Relaxed crystal structures

Ba2(CN2)Cl2 (C2/m), relaxed in r2SCAN+rVV10:
{"group": "C2/m", "cell": {"a": 10.007, "b": 4.559, "c": 7.559, "beta": 97.31}, "sites": [["Ba", "4i", 0.3224, 0, 0.229], ["C", "2a", 0, 0, 0], ["N", "4i", 0.1119, 0, 0.9485], ["Cl", "4i", 0.3663, 0, 0.6518]]}

Si2(CN2)N2 (C2), relaxed in r2SCAN+rVV10:
{"group": "C2", "cell": {"a": 13.689, "b": 4.827, "c": 5.425, "beta": 97.37}, "sites": [["Si", "4c", 0.2023, 0.28, 0.0793], ["Si", "4c", 0.3016, 0.2814, 0.6112], ["N", "4c", 0.2234, 0.6291, 0.1162], ["N", "4c", 0.2727, 0.6273, 0.6319], ["N", "4c", 0.0843, 0.2099, -0.0425], ["N", "4c", 0.4224, 0.2295, 0.5833], ["C", "2a", 0, 0.2172, 0], ["C", "2b", 0, 0.7348, 0.5]]}

Y2O2(CN2) (P-3m1), relaxed in r2SCAN+rVV10:
{"group": "P-3m1", "cell": {"a": 3.695, "c": 8.167}, "sites": [["Y", "2d", "1/3", "2/3", 0.1776], ["O", "2d", "1/3", "2/3", 0.8968], ["N", "2c", 0, 0, 0.3498], ["C", "1b", 0, 0, 0.5]]}

Sc3CNCl2 (R3m), relaxed in r2SCAN+rVV10:
{"group": "R3m", "cell": {"a": 3.348, "c": 34.486}, "sites": [["Sc", "3a", 0, 0, 0], ["N", "3a", 0, 0, 0.3772], ["Sc", "3a", 0, 0, 0.74], ["Cl", "3a", 0, 0, 0.1226], ["C", "3a", 0, 0, 0.6305], ["Sc", "3a", 0, 0, 0.2615], ["Cl", "3a", 0, 0, 0.8789]]}

Sc2ZrC2Cl2 (R-3m), relaxed in r2SCAN+rVV10:
{"group": "R-3m", "cell": {"a": 3.382, "c": 34.852}, "sites": [["Zr", "3a", 0, 0, 0], ["C", "6c", 0, 0, 0.3725], ["Sc", "6c", 0, 0, 0.7411], ["Cl", "6c", 0, 0, 0.1224]]}

Sc2HfC2Cl2 (R-3m), relaxed in r2SCAN+rVV10:
{"group": "R-3m", "cell": {"a": 3.361, "c": 34.763}, "sites": [["Hf", "3a", 0, 0, 0], ["C", "6c", 0, 0, 0.3718], ["Sc", "6c", 0, 0, 0.7406], ["Cl", "6c", 0, 0, 0.1222]]}

Sc3CNF2 (R3m), relaxed in r2SCAN+rVV10:
{"group": "R3m", "cell": {"a": 3.257, "c": 27.573}, "sites": [["Sc", "3a", 0, 0, 0], ["N", "3a", 0, 0, 0.3882], ["Sc", "3a", 0, 0, 0.7603], ["F", "3a", 0, 0, 0.133], ["C", "3a", 0, 0, 0.6206], ["Sc", "3a", 0, 0, 0.242], ["F", "3a", 0, 0, 0.8673]]}

Sc3CNF2 (P21/m), relaxed in r2SCAN+rVV10:
{"group": "P2_1/m", "cell": {"a": 5.629, "b": 3.248, "c": 9.421, "beta": 101.44}, "sites": [["Sc", "2e", 0.7513, 0.75, 0.0006], ["C", "2e", 0.1344, 0.75, 0.1484], ["N", "2e", 0.6318, 0.25, 0.15], ["Sc", "2e", 0.5055, 0.75, 0.2742], ["Sc", "2e", 0.0116, 0.25, 0.2781], ["F", "2e", 0.8763, 0.75, 0.3977], ["F", "2e", 0.3891, 0.25, 0.3963]]}

Sc3CNF2 (P21/m), relaxed in r2SCAN+rVV10:
{"group": "P2_1/m", "cell": {"a": 5.6, "b": 3.232, "c": 9.848, "beta": 101.03}, "sites": [["Sc", "2e", 0.2493, 0.75, 0.0004], ["C", "2e", 0.9622, 0.75, 0.1418], ["N", "2e", 0.4668, 0.25, 0.1437], ["Sc", "2e", 0.6737, 0.75, 0.2628], ["Sc", "2e", 0.1707, 0.25, 0.2658], ["F", "2e", 0.3833, 0.75, 0.3818], ["F", "2e", 0.8722, 0.25, 0.3829]]}

NbSi2CN3 (P3m1), relaxed in r2SCAN+rVV10:
{"group": "P3m1", "cell": {"a": 2.989, "c": 9.788}, "sites": [["Nb", "1a", 0, 0, 0], ["N", "1b", "1/3", "2/3", 0.1291], ["Si", "1b", "1/3", "2/3", 0.3068], ["N", "1c", "2/3", "1/3", 0.3534], ["C", "1c", "2/3", "1/3", 0.8783], ["Si", "1c", "2/3", "1/3", 0.6903], ["N", "1b", "1/3", "2/3", 0.6404]]}

NbSi2N4 (P-3m1), relaxed in r2SCAN+rVV10:
{"group": "P-3m1", "cell": {"a": 2.959, "c": 9.749}, "sites": [["Nb", "1a", 0, 0, 0], ["N", "2d", "1/3", "2/3", 0.1279], ["Si", "2d", "1/3", "2/3", 0.3057], ["N", "2d", "2/3", "1/3", 0.3537]]}

Ti3C2O2 (R-3m), relaxed in r2SCAN+rVV10:
{"group": "R-3m", "cell": {"a": 3.024, "c": 28.5}, "sites": [["Ti", "3a", 0, 0, 0], ["C", "6c", 0, 0, 0.7106], ["Ti", "6c", 0, 0, 0.4233], ["O", "6c", 0, 0, 0.1213]]}

Sc3CNF2 (P2/m), relaxed in r2SCAN+rVV10:
{"group": "P2/m", "cell": {"a": 5.595, "b": 3.232, "c": 9.845, "beta": 100.88}, "sites": [["Sc", "1a", 0, 0, 0], ["Sc", "1e", 0.5, 0.5, 0], ["C", "2m", 0.7156, 0, 0.142], ["N", "2n", 0.2132, 0.5, 0.1431], ["Sc", "2m", 0.4233, 0, 0.2622], ["Sc", "2n", 0.9212, 0.5, 0.2662], ["F", "2m", 0.1351, 0, 0.3834], ["F", "2n", 0.6193, 0.5, 0.3812]]}
